Relaxed structures from a DFT study of interstitial H in amorphous In-Ga-Zn oxide (In:Ga:Zn = 5:1:6)

They can include metastable forms and reference structures, such as a clean host or a free molecule. Learned potentials proposed many of the starting structures, and made any amorphous part.

A periodic cell (Ga6HIn30O90Zn36, charge +1), relaxed in HSE06:
163
Lattice="12.7649 0 0 0 12.7649 0 0 0 12.7649" pbc="T T T"
Zn 3.44 10.078 0.018
Zn 3.157 6.323 0.246
O 2.865 4.297 0.255
Zn 7.323 8.352 0.271
O 7.531 10.361 0.41
Ga 1.883 12.701 0.353
O 8.598 6.906 0.492
Zn 10.328 7.803 0.492
O 9.349 12.6 0.525
O 5.592 2.93 0.611
Zn 5.94 4.871 0.583
O 5.015 6.628 0.624
Zn 3.649 2.652 0.809
Zn 9.039 2.405 0.873
O 9.601 4.346 1.005
O 0.004 4.79 0.986
O 11.035 2.056 1.228
Ga 11.313 3.859 1.584
O 10.162 9.531 1.58
O 5.414 0.09 1.847
O 2.112 6.59 1.82
O 0.545 9.25 1.837
O 4.02 9.629 1.763
In 0.139 7.077 1.906
In 5.937 10.606 1.856
Zn 1.814 4.487 1.961
O 11.796 12.323 2.038
O 2.163 12.149 2.064
Zn 6.223 2.001 2.168
O 6.696 8.575 2.158
O 8.077 1.619 2.308
In 8.864 5.84 2.337
O 10.866 6.662 2.279
Ga 5.67 7.075 2.306
O 6.768 5.497 2.362
Zn 8.694 12.536 2.449
O 3.04 2.436 2.7
Zn 8.573 9.259 2.802
In 11.845 10.466 2.828
In 3.629 0.407 3.075
In 2.501 10.22 3.054
In 11.563 1.228 3.245
O 7.648 11.01 3.24
O 11.658 3.401 3.351
Zn 2.812 6.706 3.64
O 4.764 6.886 3.834
O 8.734 7.509 3.828
O 6.257 2.823 3.946
O 8.89 4.222 3.901
O 2.077 4.861 3.914
Zn 6.885 4.659 4.144
O 0.238 7.238 4.091
O 4.015 11.307 4.096
O 9.675 0.63 4.153
Zn 8.389 2.233 4.196
O 0.758 10.6 4.209
In 10.861 7.447 4.252
O 10.886 9.547 4.381
O 2.698 8.552 4.452
O 0.275 1.044 4.675
Ga 10.533 3.999 4.693
In 2.812 3.039 4.779
O 3.79 1.15 5.034
Zn 0.837 8.806 5.05
O 11.3 5.559 5.149
Zn 0.571 5.32 5.172
Zn 7.316 11.124 5.18
In 4.542 8.314 5.376
Zn 0.561 12.079 5.448
In 5.755 1.813 5.681
O 7.095 5.708 5.8
In 8.063 7.593 5.841
O 6.516 8.993 5.851
Zn 9.852 12.66 5.927
O 10.636 2.699 5.957
O 6.176 12.518 5.95
O 1.236 3.44 6.057
In 4.116 11.975 6.081
Zn 12.525 2.141 6.152
O 7.675 2.546 6.301
O 10.091 7.864 6.335
O 8.867 10.918 6.327
O 4.444 3.349 6.396
O 11.613 11.904 6.432
Zn 5.282 5.154 6.523
O 4.057 6.615 6.487
In 10.827 9.901 6.466
O 2.034 11.904 6.783
O 0.332 9.136 6.918
O 4.15 9.876 6.916
Zn 11.095 6.264 7.003
Zn 7.905 4.456 7.223
O 0.307 5.741 7.176
O 9.688 5.153 7.626
In 2.171 9.937 7.731
Zn 10.542 3.334 7.812
O 9.478 0.169 7.994
O 4.129 0.475 7.976
Zn 0.414 7.459 7.981
In 6.021 9.375 7.961
In 8.075 1.639 8.139
In 1.085 3.963 8.11
O 12.273 2.588 8.2
O 6.185 4.595 8.216
Ga 2.275 0.105 8.443
O 8.065 8.998 8.389
Zn 11.461 12.317 8.371
In 4.23 2.709 8.49
In 3.695 6.572 8.492
O 10.709 10.413 8.586
In 8.608 11.038 8.592
O 2.958 4.624 8.68
O 2.174 7.98 8.664
O 2.129 1.916 8.914
O 5.469 7.637 8.904
O 6.28 1.781 9.071
O 9.09 3.111 9.063
O 11.525 7.142 9.083
O 6.372 11.079 9.112
O 2.635 11.176 9.348
O 0.375 12.632 9.255
Zn 5.532 12.758 9.254
Zn 10.044 5.786 9.447
In 6.399 5.688 9.905
In 11.195 8.979 9.956
In 0.278 1.817 10.229
O 8.348 6.356 10.167
Zn 8.206 8.267 10.169
O 4.419 3.091 10.527
O 0.789 3.928 10.469
O 0.384 9.355 10.544
H 3.342 9.803 10.462
Zn 1.026 11.281 10.492
O 4.368 6.06 10.579
Zn 1.738 7.971 10.581
O 8.516 11.44 10.713
Zn 9.955 2.911 10.776
O 11.126 1.438 10.933
In 2.869 4.428 10.882
Zn 4.953 7.899 10.915
O 10.635 4.854 11.099
O 3.376 9.038 11.079
In 6.324 2.643 11.262
O 6.625 8.655 11.271
Zn 6.661 10.678 11.264
O 9.742 8.786 11.376
O 6.202 0.522 11.453
O 1.767 6.326 11.491
Zn 8.245 0.327 11.684
O 6.938 4.66 11.665
In 12.59 5.434 11.714
O 8.383 2.244 11.805
Zn 8.821 5.385 11.988
O 11.522 11.073 12.027
O 0.649 0.867 12.204
O 1.751 10.989 12.325
O 5.06 11.054 12.418
In 9.51 10.614 12.536
O 12.181 7.498 12.633
O 3.407 0.908 12.707
In 0.076 9.633 12.651
Ga 5.014 0.075 12.753
In 11.431 0.363 12.758

A periodic cell (Ga6HIn30O90Zn36, charge -1), relaxed in r2SCAN:
163
Lattice="12.7649 0 0 0 12.7649 0 0 0 12.7649" pbc="T T T"
O 3.424 0.949 0.067
Zn 3.203 6.66 0.116
O 2.977 4.439 0.243
Zn 7.175 8.342 0.308
Ga 1.876 12.743 0.319
O 8.521 6.906 0.518
Zn 10.268 7.805 0.481
O 7.355 10.389 0.451
O 9.338 12.562 0.548
Zn 5.883 4.871 0.619
O 5.618 2.946 0.682
O 5.12 6.653 0.672
Zn 3.663 2.743 0.775
Zn 9.025 2.416 0.884
O 12.75 4.839 0.92
O 9.601 4.35 1.011
O 11.034 2.044 1.165
Ga 11.337 3.848 1.531
O 10.09 9.508 1.634
O 2.121 6.689 1.725
O 4.07 9.699 1.733
O 5.41 0.022 1.823
Zn 1.859 4.606 1.843
In 0.115 7.099 1.823
O 0.568 9.308 1.805
O 11.77 12.307 2.007
In 5.931 10.623 2.096
O 2.06 12.17 2.051
Zn 6.237 1.94 2.186
O 8.104 1.581 2.318
O 10.835 6.69 2.259
O 6.718 8.559 2.274
In 8.848 5.822 2.369
Ga 5.721 7.026 2.377
O 6.769 5.434 2.46
Zn 8.727 12.506 2.476
O 3.001 2.493 2.635
In 11.818 10.452 2.821
Zn 8.575 9.192 2.896
In 3.591 0.445 2.96
In 2.461 10.225 2.966
In 11.563 1.21 3.217
O 11.661 3.374 3.31
O 7.726 10.986 3.298
Zn 2.788 6.745 3.565
O 2.043 4.922 3.819
O 8.865 4.151 3.903
O 4.733 6.856 3.857
O 8.726 7.464 3.935
O 6.301 2.711 4
O 0.227 7.246 4.043
O 4.067 11.271 3.97
O 9.69 0.588 4.191
Zn 6.902 4.57 4.228
O 0.754 10.613 4.231
Zn 8.336 2.14 4.26
In 10.856 7.444 4.258
O 2.681 8.572 4.388
O 10.874 9.55 4.405
O 0.263 1.022 4.681
In 2.79 3.09 4.705
Ga 10.515 3.939 4.656
O 3.707 1.137 4.912
Zn 0.835 8.793 5.029
Zn 0.545 5.312 5.104
O 11.282 5.514 5.083
Zn 7.385 11.062 5.235
In 4.544 8.367 5.32
Zn 0.593 12.081 5.487
In 5.629 1.763 5.774
O 6.536 9.031 5.823
O 6.193 12.452 5.804
O 10.594 2.656 5.939
O 7.129 5.675 5.88
O 1.158 3.495 5.957
In 8.091 7.601 6.007
In 4.129 11.955 5.951
Zn 9.907 12.676 5.995
Zn 12.505 2.118 6.153
O 4.392 3.489 6.228
O 7.579 2.482 6.411
Zn 5.261 5.224 6.417
O 10.167 7.826 6.398
O 8.942 10.886 6.359
O 4.079 6.704 6.481
In 10.898 9.88 6.518
O 11.676 11.906 6.512
O 4.107 9.906 6.84
O 2.104 11.915 6.848
Zn 11.076 6.143 6.946
O 0.284 9.094 6.893
O 0.232 5.744 7.161
Zn 7.842 4.344 7.321
O 4.3 0.823 7.535
O 9.646 5.121 7.64
In 2.121 9.881 7.712
Zn 10.46 3.244 7.812
In 5.976 9.467 7.931
O 9.509 0.168 8.011
O 12.224 2.537 8.145
In 1.066 3.962 8.064
Zn 0.291 7.426 8.079
In 7.958 1.489 8.233
O 6.033 4.559 8.233
Ga 2.462 0.397 8.291
O 8.032 8.94 8.318
In 4.329 2.916 8.463
In 3.692 6.605 8.487
Zn 11.599 12.246 8.475
O 2.084 7.884 8.626
In 8.618 11.025 8.595
O 2.148 2.155 8.672
O 2.936 4.69 8.652
O 10.725 10.406 8.656
O 5.364 7.794 8.943
O 6.4 11.231 8.947
O 8.975 3.073 9.03
O 6.204 1.704 9.23
O 0.589 12.599 9.233
O 11.536 7.13 9.312
Zn 5.173 12.732 9.305
Zn 10.01 5.831 9.429
H 2.642 10.255 9.369
O 3.314 12.474 9.773
In 6.332 5.65 9.968
O 8.285 6.336 10.134
Zn 8.158 8.256 10.135
In 11.236 9.048 10.132
In 0.297 1.761 10.183
Zn 1.75 11.366 10.33
O 0.727 3.842 10.424
O 0.473 9.436 10.499
O 4.398 3.148 10.561
O 4.368 6.071 10.572
Zn 1.751 7.989 10.566
Zn 9.949 2.86 10.712
O 8.466 11.406 10.737
O 11.095 1.332 10.808
In 2.811 4.475 10.878
Zn 4.872 8.005 10.915
O 10.544 4.807 11.066
Zn 6.62 10.705 11.242
In 6.307 2.618 11.315
O 1.615 6.239 11.322
O 6.606 8.666 11.256
O 9.637 8.758 11.394
In 12.49 5.463 11.585
Zn 8.25 0.319 11.725
O 6.302 0.559 11.669
O 6.935 4.638 11.715
O 8.436 2.25 11.809
O 3.217 8.368 11.775
Zn 8.787 5.371 12.008
O 11.419 10.988 12.043
O 4.884 11.091 12.002
O 0.615 0.924 12.219
O 1.857 11.054 12.259
O 12.122 7.584 12.593
In 0.2 9.725 12.575
In 9.394 10.56 12.601
In 11.398 0.313 12.695
Zn 3.512 9.994 12.699
Ga 4.966 12.75 12.718

A periodic cell (Ga6HIn30O90Zn36, charge -1), relaxed in HSE06:
163
Lattice="12.7649 0 0 0 12.7649 0 0 0 12.7649" pbc="T T T"
Ga 4.968 0.028 0.006
O 3.413 0.946 0.03
Zn 3.486 9.966 0.004
Zn 3.175 6.644 0.113
O 2.948 4.413 0.235
Zn 7.247 8.316 0.259
Ga 1.884 12.724 0.313
O 7.499 10.338 0.42
O 8.571 6.891 0.486
Zn 10.307 7.803 0.467
O 9.353 12.569 0.533
Zn 5.878 4.851 0.613
O 5.6 2.923 0.672
O 5.078 6.61 0.674
Zn 3.641 2.728 0.79
Zn 9.039 2.403 0.878
O 12.753 4.799 0.95
O 9.612 4.336 1.013
O 11.037 2.042 1.213
Ga 11.332 3.84 1.574
O 10.131 9.503 1.606
O 2.108 6.671 1.734
In 0.12 7.114 1.839
O 0.556 9.309 1.786
O 4.051 9.678 1.817
O 5.38 0.048 1.871
Zn 1.86 4.598 1.863
In 5.944 10.606 1.885
O 2.068 12.168 2.039
O 11.724 12.315 2.059
Zn 6.219 1.928 2.194
O 6.706 8.554 2.182
O 8.088 1.574 2.292
In 8.857 5.82 2.335
O 10.849 6.661 2.257
Ga 5.704 7.037 2.348
O 6.78 5.455 2.432
Zn 8.723 12.505 2.451
O 2.996 2.488 2.652
Zn 8.552 9.218 2.792
In 11.823 10.447 2.805
In 3.554 0.442 3.01
In 2.452 10.239 3.009
O 7.677 10.987 3.232
In 11.543 1.211 3.26
O 11.652 3.374 3.346
Zn 2.799 6.757 3.567
O 2.06 4.928 3.845
O 4.747 6.899 3.848
O 8.721 7.48 3.845
O 8.879 4.161 3.893
O 6.313 2.717 3.998
O 0.212 7.246 4.036
O 3.922 11.337 4.055
O 9.663 0.607 4.2
Zn 8.34 2.156 4.21
Zn 6.909 4.573 4.184
In 10.845 7.437 4.233
O 0.735 10.615 4.217
O 2.668 8.571 4.419
O 10.911 9.528 4.393
O 0.243 1.009 4.701
In 2.805 3.109 4.719
Ga 10.513 3.965 4.682
O 3.721 1.188 4.936
Zn 0.803 8.801 5.017
Zn 0.543 5.316 5.123
O 11.266 5.543 5.108
Zn 7.368 11.108 5.171
In 4.522 8.369 5.341
Zn 0.588 12.067 5.492
In 5.64 1.778 5.765
O 7.115 5.677 5.83
O 6.514 8.998 5.841
O 6.17 12.469 5.8
O 10.605 2.671 5.947
In 8.047 7.582 5.861
O 1.18 3.486 5.966
In 4.113 11.989 5.994
Zn 9.877 12.687 6.01
Zn 12.513 2.137 6.157
O 4.407 3.49 6.25
O 10.079 7.841 6.338
O 8.908 10.898 6.323
O 7.556 2.512 6.428
Zn 5.263 5.231 6.427
O 4.077 6.703 6.489
In 10.825 9.88 6.48
O 11.65 11.885 6.496
O 0.303 9.111 6.891
O 4.118 9.919 6.857
O 2.094 11.926 6.887
Zn 11.047 6.206 6.975
O 0.235 5.721 7.153
Zn 7.842 4.373 7.284
O 4.3 0.821 7.56
O 9.643 5.108 7.629
In 2.137 9.882 7.7
Zn 10.48 3.252 7.815
In 5.993 9.469 7.944
O 9.428 0.173 7.995
Zn 0.347 7.418 8.014
In 1.084 3.953 8.062
In 7.952 1.544 8.238
O 12.248 2.553 8.166
O 6.053 4.588 8.23
Ga 2.479 0.398 8.332
O 8.034 9.024 8.38
Zn 11.688 12.154 8.44
In 4.328 2.924 8.46
In 3.703 6.604 8.489
O 2.105 7.883 8.631
O 10.72 10.405 8.619
In 8.607 11.059 8.604
O 2.171 2.157 8.691
O 2.936 4.697 8.657
O 5.351 7.809 8.937
O 6.364 11.209 9.021
O 9.013 3.071 9.051
O 11.455 7.15 9.097
O 6.209 1.728 9.236
O 0.6 12.613 9.26
Zn 5.187 12.753 9.303
Zn 9.987 5.796 9.429
H 2.596 10.228 9.37
O 3.335 12.444 9.798
In 6.335 5.629 9.978
In 11.229 8.989 10.023
O 8.272 6.341 10.139
Zn 8.161 8.263 10.147
In 0.287 1.766 10.205
Zn 1.75 11.37 10.344
O 4.419 3.174 10.543
O 0.751 3.822 10.457
O 0.424 9.384 10.503
O 4.38 6.067 10.557
Zn 1.756 7.979 10.566
Zn 9.944 2.856 10.737
O 8.492 11.424 10.73
O 11.117 1.369 10.877
In 2.822 4.467 10.876
Zn 4.867 7.995 10.908
O 10.578 4.826 11.069
Zn 6.641 10.706 11.245
In 6.296 2.603 11.318
O 1.618 6.222 11.318
O 6.594 8.674 11.253
O 9.699 8.767 11.361
O 6.269 0.529 11.646
Zn 8.24 0.314 11.734
O 6.938 4.621 11.711
In 12.533 5.388 11.653
O 8.41 2.243 11.812
O 3.219 8.377 11.778
Zn 8.797 5.354 11.995
O 11.477 11.041 12.088
O 0.627 0.911 12.229
O 1.865 11.025 12.259
O 5.03 11.025 12.364
O 12.156 7.543 12.605
In 0.185 9.701 12.559
In 9.478 10.579 12.553
In 11.421 0.337 12.741

A periodic cell (Ga6HIn30O90Zn36, charge -1), relaxed in r2SCAN:
163
Lattice="12.7649 0 0 0 12.7649 0 0 0 12.7649" pbc="T T T"
Zn 3.221 6.682 0.122
O 2.995 4.388 0.257
Ga 1.86 12.745 0.341
Zn 7.168 8.375 0.351
O 7.286 10.441 0.421
O 8.543 6.946 0.526
Zn 10.29 7.827 0.494
O 5.624 2.962 0.622
Zn 5.881 4.894 0.605
O 9.306 12.598 0.555
O 5.114 6.671 0.721
Zn 3.674 2.688 0.767
Zn 9.028 2.449 0.882
O 0.009 4.819 0.919
O 9.628 4.374 1
O 11.025 2.054 1.194
Ga 11.352 3.858 1.538
O 4.089 9.949 1.543
O 10.095 9.539 1.601
O 5.449 0.064 1.736
O 2.143 6.642 1.722
Zn 1.861 4.595 1.831
O 0.575 9.305 1.827
In 0.162 7.114 1.88
O 11.772 12.303 2.03
Zn 6.251 2.002 2.142
O 2.068 12.228 2.09
In 5.945 10.663 2.153
O 8.106 1.634 2.33
O 10.897 6.708 2.294
O 6.723 8.595 2.309
O 6.833 5.438 2.406
In 8.905 5.847 2.364
Ga 5.783 7.021 2.413
Zn 8.739 12.553 2.488
O 3.11 2.445 2.671
In 2.505 10.254 2.886
In 11.848 10.454 2.873
In 3.669 0.422 2.994
Zn 8.65 9.24 2.958
In 11.586 1.232 3.219
O 11.7 3.403 3.311
O 7.737 11.026 3.324
Zn 2.929 6.666 3.509
O 2.09 4.889 3.829
O 6.281 2.818 3.93
O 8.924 4.209 3.918
O 4.859 6.736 3.928
O 8.771 7.454 3.897
O 4.178 11.293 3.955
O 0.29 7.303 4.108
O 2.874 8.554 4.08
O 9.702 0.627 4.163
Zn 8.408 2.234 4.235
Zn 6.914 4.649 4.203
O 0.797 10.533 4.236
In 10.919 7.472 4.294
O 10.732 9.592 4.358
O 0.314 1.05 4.647
In 2.819 3.052 4.726
Ga 10.582 3.991 4.669
O 3.805 1.131 4.989
O 11.374 5.542 5.126
Zn 1.081 8.764 5.131
Zn 0.633 5.358 5.152
In 4.535 8.334 5.342
Zn 7.36 11.064 5.26
Zn 0.571 12.068 5.407
In 5.755 1.823 5.673
O 6.58 8.992 5.796
O 10.651 2.68 5.926
O 7.139 5.667 5.87
In 8.109 7.562 5.936
O 6.247 12.535 5.901
Zn 9.876 12.657 5.935
O 1.228 3.482 6.008
In 4.182 11.97 6.008
Zn 12.547 2.115 6.142
O 7.683 2.544 6.309
H 2.291 8.535 6.326
O 4.443 3.375 6.358
O 10.149 7.819 6.381
O 8.918 10.903 6.376
O 11.643 11.94 6.438
Zn 5.293 5.17 6.531
O 4.103 6.65 6.517
In 10.886 9.887 6.508
O 2.078 11.917 6.659
O 4.292 9.96 6.833
Zn 11.161 6.213 6.987
O 0.073 9.126 6.979
O 0.335 5.777 7.207
Zn 7.912 4.418 7.325
O 9.723 5.147 7.624
In 2.204 9.874 7.612
Zn 10.517 3.29 7.791
O 4.178 0.483 7.931
In 6.042 9.401 7.925
O 9.512 0.189 7.988
In 8.022 1.571 8.142
O 12.253 2.543 8.143
In 1.08 3.944 8.105
Zn 0.356 7.508 8.065
Ga 2.301 0.104 8.322
O 6.158 4.589 8.255
O 8.076 8.939 8.367
Zn 11.472 12.334 8.39
In 4.237 2.725 8.488
In 3.631 6.6 8.51
In 8.622 11.037 8.61
O 2.965 4.614 8.662
O 10.693 10.456 8.659
O 2.129 1.914 8.799
O 2.125 7.996 8.777
O 9.031 3.108 9.017
O 5.386 7.734 8.952
O 6.459 11.148 8.995
O 6.246 1.774 9.102
O 2.655 11.184 9.17
O 0.398 12.624 9.242
O 11.566 7.106 9.296
Zn 5.457 12.727 9.349
Zn 10.037 5.819 9.432
In 6.354 5.753 9.93
In 11.185 9.019 10.038
O 8.336 6.361 10.149
In 0.266 1.779 10.206
Zn 8.181 8.275 10.183
O 0.746 3.855 10.412
Zn 1.167 11.235 10.387
O 0.395 9.402 10.548
O 4.366 3.051 10.559
O 4.353 6.05 10.578
Zn 9.939 2.907 10.733
Zn 1.723 7.99 10.668
O 8.474 11.438 10.756
O 11.072 1.387 10.864
In 2.839 4.454 10.901
Zn 4.853 8 10.915
O 10.561 4.827 11.084
Zn 6.613 10.668 11.214
In 6.321 2.694 11.263
O 6.598 8.635 11.284
O 1.643 6.222 11.375
O 9.667 8.789 11.411
O 6.265 0.604 11.497
In 12.507 5.466 11.607
O 4.794 11.249 11.632
Zn 8.235 0.355 11.707
O 6.921 4.704 11.687
O 8.409 2.285 11.812
O 3.228 8.398 11.804
Zn 8.785 5.421 12.005
O 11.413 11.044 12.042
O 0.608 0.944 12.238
O 1.744 11.066 12.268
Zn 3.512 10.138 12.499
O 12.145 7.569 12.633
In 0.092 9.703 12.639
In 9.375 10.597 12.601
Ga 4.992 12.763 12.645
In 11.387 0.335 12.723
O 3.415 0.922 12.751

A periodic cell (Ga6HIn30O90Zn36, charge -1), relaxed in HSE06:
163
Lattice="12.7649 0 0 0 12.7649 0 0 0 12.7649" pbc="T T T"
Zn 3.204 6.663 0.131
O 2.975 4.374 0.25
Zn 7.211 8.37 0.337
Ga 1.87 12.723 0.33
O 7.339 10.436 0.412
O 8.575 6.938 0.509
Zn 10.315 7.829 0.481
O 9.32 12.598 0.543
O 5.615 2.953 0.624
Zn 5.889 4.885 0.604
O 5.091 6.644 0.735
Zn 3.665 2.682 0.775
Zn 9.038 2.435 0.873
O 0.011 4.776 0.937
O 9.638 4.363 1.002
O 11.028 2.045 1.225
Ga 11.347 3.844 1.566
O 10.11 9.542 1.571
O 4.097 9.942 1.603
O 5.426 0.053 1.746
O 2.124 6.63 1.733
Zn 1.858 4.591 1.847
O 0.561 9.313 1.819
In 0.163 7.142 1.893
Zn 6.244 1.976 2.138
In 5.978 10.655 2.079
O 2.081 12.222 2.077
O 11.735 12.309 2.065
O 8.101 1.625 2.312
In 8.917 5.845 2.34
O 10.91 6.692 2.294
O 6.73 8.592 2.272
O 6.845 5.456 2.395
Ga 5.78 7.031 2.402
Zn 8.754 12.553 2.477
O 3.111 2.444 2.683
Zn 8.661 9.253 2.916
In 2.514 10.272 2.929
In 11.855 10.457 2.865
In 3.649 0.425 3.012
In 11.572 1.231 3.247
O 11.693 3.397 3.333
O 7.721 11.026 3.305
Zn 2.922 6.685 3.515
O 8.775 7.454 3.838
O 6.293 2.8 3.93
O 8.938 4.21 3.905
O 2.105 4.891 3.851
O 4.853 6.79 3.916
O 4.099 11.334 4.003
O 0.277 7.307 4.099
O 2.85 8.566 4.125
O 9.688 0.637 4.17
Zn 8.408 2.237 4.21
Zn 6.928 4.632 4.168
O 0.786 10.551 4.221
In 10.914 7.467 4.28
O 10.739 9.58 4.333
O 0.294 1.042 4.659
In 2.833 3.063 4.735
Ga 10.583 4.009 4.683
O 3.811 1.164 4.994
O 11.365 5.56 5.144
Zn 1.039 8.787 5.129
Zn 0.632 5.362 5.17
Zn 7.35 11.097 5.243
In 4.517 8.338 5.367
Zn 0.561 12.062 5.421
In 5.76 1.834 5.676
O 7.13 5.659 5.827
In 8.077 7.538 5.832
O 6.567 8.958 5.81
O 10.664 2.695 5.928
O 6.223 12.551 5.892
Zn 9.864 12.658 5.944
O 1.256 3.476 6.021
In 4.166 11.994 6.02
Zn 12.56 2.141 6.14
O 7.68 2.549 6.316
O 10.082 7.829 6.328
O 4.459 3.37 6.385
H 2.299 8.562 6.366
O 8.9 10.91 6.365
O 11.623 11.921 6.429
O 4.109 6.653 6.535
In 10.851 9.878 6.484
Zn 5.301 5.173 6.553
O 2.072 11.917 6.678
O 4.322 9.981 6.841
O 0.041 9.116 6.929
Zn 11.136 6.269 7.008
O 0.34 5.769 7.201
Zn 7.926 4.439 7.289
O 9.729 5.14 7.621
In 2.246 9.878 7.619
Zn 10.54 3.303 7.789
O 4.161 0.487 7.931
In 6.062 9.394 7.931
O 9.48 0.189 7.995
Zn 0.395 7.516 8.013
In 8.035 1.609 8.147
In 1.086 3.956 8.109
O 12.277 2.564 8.155
Ga 2.286 0.096 8.337
O 6.207 4.633 8.25
O 8.078 8.985 8.417
Zn 11.475 12.306 8.373
In 4.207 2.705 8.49
In 3.636 6.602 8.52
O 10.684 10.454 8.636
In 8.617 11.049 8.615
O 2.962 4.617 8.666
O 2.131 1.9 8.818
O 2.131 7.993 8.79
O 9.071 3.101 9.027
O 5.372 7.752 8.959
O 6.453 11.146 9
O 6.253 1.784 9.088
O 11.496 7.143 9.13
O 2.634 11.177 9.178
O 0.388 12.626 9.248
Zn 5.485 12.741 9.292
Zn 10.025 5.808 9.436
In 6.359 5.749 9.937
In 11.178 8.998 9.972
In 0.273 1.774 10.215
O 8.331 6.363 10.165
Zn 8.184 8.278 10.204
O 0.771 3.832 10.432
Zn 1.141 11.219 10.392
O 4.379 3.064 10.539
O 4.363 6.045 10.564
O 0.361 9.38 10.551
Zn 9.943 2.901 10.747
Zn 1.715 7.98 10.678
O 8.477 11.438 10.753
O 11.101 1.413 10.906
In 2.852 4.45 10.898
Zn 4.848 7.998 10.919
O 10.594 4.842 11.085
Zn 6.617 10.664 11.212
In 6.311 2.685 11.269
O 6.594 8.629 11.295
O 1.634 6.201 11.363
O 9.712 8.801 11.391
O 6.247 0.602 11.497
Zn 8.219 0.347 11.72
O 6.918 4.689 11.679
In 12.542 5.39 11.66
O 4.817 11.204 11.735
O 8.397 2.281 11.808
O 3.221 8.38 11.818
Zn 8.789 5.412 11.995
O 11.44 11.073 12.069
O 0.617 0.922 12.239
O 1.74 11.041 12.27
O 12.173 7.553 12.647
In 0.074 9.692 12.634
Zn 3.498 10.105 12.556
In 9.411 10.609 12.572
Ga 4.982 0.001 12.652
In 11.404 0.347 12.747
O 3.409 0.918 12.739

A periodic cell (Ga6HIn30O90Zn36, charge -1), relaxed in r2SCAN:
163
Lattice="12.7649 0 0 0 12.7649 0 0 0 12.7649" pbc="T T T"
O 3.419 0.928 0.01
O 2.993 4.444 0.248
Zn 3.03 6.575 0.22
Zn 7.334 8.432 0.311
Ga 1.88 12.707 0.298
O 7.364 10.442 0.395
O 8.573 6.92 0.487
Zn 10.334 7.791 0.474
Zn 5.872 4.897 0.553
O 5.061 6.693 0.62
O 9.368 12.586 0.574
Zn 3.657 2.715 0.734
O 5.601 2.975 0.653
Zn 9.052 2.427 0.88
O 9.625 4.362 0.978
O 0.046 4.791 0.969
O 11.056 2.065 1.198
Ga 11.346 3.873 1.567
O 10.118 9.508 1.581
O 4.099 9.747 1.683
O 5.391 0.032 1.811
O 0.578 9.27 1.829
O 2.127 6.587 1.882
In 0.151 7.069 1.898
Zn 1.906 4.474 1.955
O 2.064 12.163 2.038
O 11.786 12.316 2.03
Zn 6.233 1.928 2.12
In 5.957 10.633 2.092
O 6.775 8.588 2.234
O 8.097 1.609 2.298
In 8.851 5.819 2.326
O 10.879 6.651 2.266
Ga 5.73 7.091 2.327
O 6.745 5.464 2.357
Zn 8.736 12.533 2.487
O 2.918 2.53 2.609
In 11.822 10.446 2.822
In 2.483 10.209 2.949
In 3.574 0.452 2.958
Zn 8.675 9.246 2.963
In 11.566 1.238 3.222
O 11.653 3.416 3.342
O 7.721 11.008 3.314
Zn 2.87 6.693 3.693
O 8.736 7.397 3.842
O 6.251 2.708 3.933
O 8.863 4.184 3.889
O 2.074 4.903 3.938
O 4.816 6.923 3.855
O 4.056 11.286 3.953
Zn 6.822 4.555 4.098
O 0.22 7.284 4.116
O 9.68 0.63 4.154
Zn 8.339 2.187 4.23
O 0.728 10.583 4.208
In 10.866 7.424 4.262
O 10.661 9.563 4.297
O 2.734 8.58 4.394
O 0.263 1.077 4.671
Ga 10.509 3.988 4.684
In 2.771 3.052 4.76
O 3.722 1.142 4.905
Zn 0.933 8.815 5.057
Zn 0.578 5.336 5.197
O 11.309 5.531 5.17
Zn 7.276 11.046 5.252
In 4.553 8.356 5.429
Zn 0.576 12.101 5.427
In 5.652 1.746 5.709
O 7.037 5.549 5.777
In 8.048 7.387 5.849
O 6.647 8.948 5.798
O 10.585 2.678 5.949
O 6.109 12.451 5.877
Zn 9.852 12.723 5.947
O 1.173 3.479 6.037
In 4.029 11.89 5.964
Zn 12.496 2.146 6.166
O 7.63 2.439 6.318
O 4.39 3.403 6.271
O 10.072 7.827 6.328
O 3.912 6.612 6.411
In 10.671 9.895 6.431
O 8.826 10.995 6.396
O 11.6 11.861 6.37
Zn 5.21 5.193 6.504
O 2.037 12.031 6.695
O 0.065 9.051 6.836
O 4.361 9.937 6.916
Zn 11.13 6.277 7.034
Zn 7.854 4.327 7.203
O 0.317 5.802 7.205
H 0.515 9.827 7.205
O 9.619 5.193 7.563
O 4.21 0.721 7.695
Zn 10.503 3.364 7.792
O 9.571 0.234 8.003
In 6.253 9.229 7.96
In 1.123 3.972 8.114
Zn 0.512 7.47 8.118
Ga 2.298 0.266 8.236
In 8.052 1.596 8.204
O 12.232 2.614 8.165
O 6.098 4.358 8.197
Zn 11.516 12.329 8.312
O 5.898 7.213 8.357
In 4.324 2.846 8.47
In 3.796 6.684 8.484
O 8.261 9.034 8.507
O 10.762 10.46 8.582
O 3.005 4.706 8.659
O 2.23 8.06 8.723
In 8.668 11.114 8.665
O 2.137 2.033 8.784
Zn 5.425 12.681 8.94
O 9.039 3.161 9.04
O 6.446 11.109 9.014
O 11.529 7.175 9.1
In 3.66 9.863 9.054
O 6.289 1.648 9.207
O 0.412 12.654 9.175
Zn 10.062 5.799 9.402
O 2.909 11.741 9.468
In 6.454 5.669 9.784
In 11.214 9.04 9.989
In 0.273 1.797 10.181
O 8.4 6.323 10.183
Zn 8.232 8.227 10.247
O 0.794 3.854 10.434
Zn 1.195 11.328 10.366
O 4.467 6.134 10.481
O 0.456 9.424 10.471
O 4.405 3.089 10.558
Zn 1.788 7.975 10.632
Zn 9.975 2.908 10.735
O 8.508 11.456 10.771
O 11.1 1.392 10.879
In 2.898 4.5 10.863
O 10.622 4.829 11.055
Zn 6.612 10.684 11.19
In 6.331 2.642 11.297
O 1.655 6.216 11.347
O 6.588 8.61 11.254
O 9.749 8.78 11.419
Zn 4.947 7.715 11.527
O 6.907 4.686 11.641
O 6.347 0.607 11.735
In 12.559 5.383 11.659
Zn 8.269 0.357 11.764
O 8.449 2.3 11.808
O 4.849 11.134 11.884
Zn 8.793 5.369 11.981
O 3.148 8.318 11.955
O 11.487 11.029 12.044
O 0.64 0.895 12.176
O 1.786 11.019 12.246
O 12.199 7.529 12.624
In 0.161 9.648 12.602
Zn 3.499 10.048 12.646
In 9.449 10.603 12.584
In 11.43 0.338 12.729
Ga 4.982 12.749 12.698
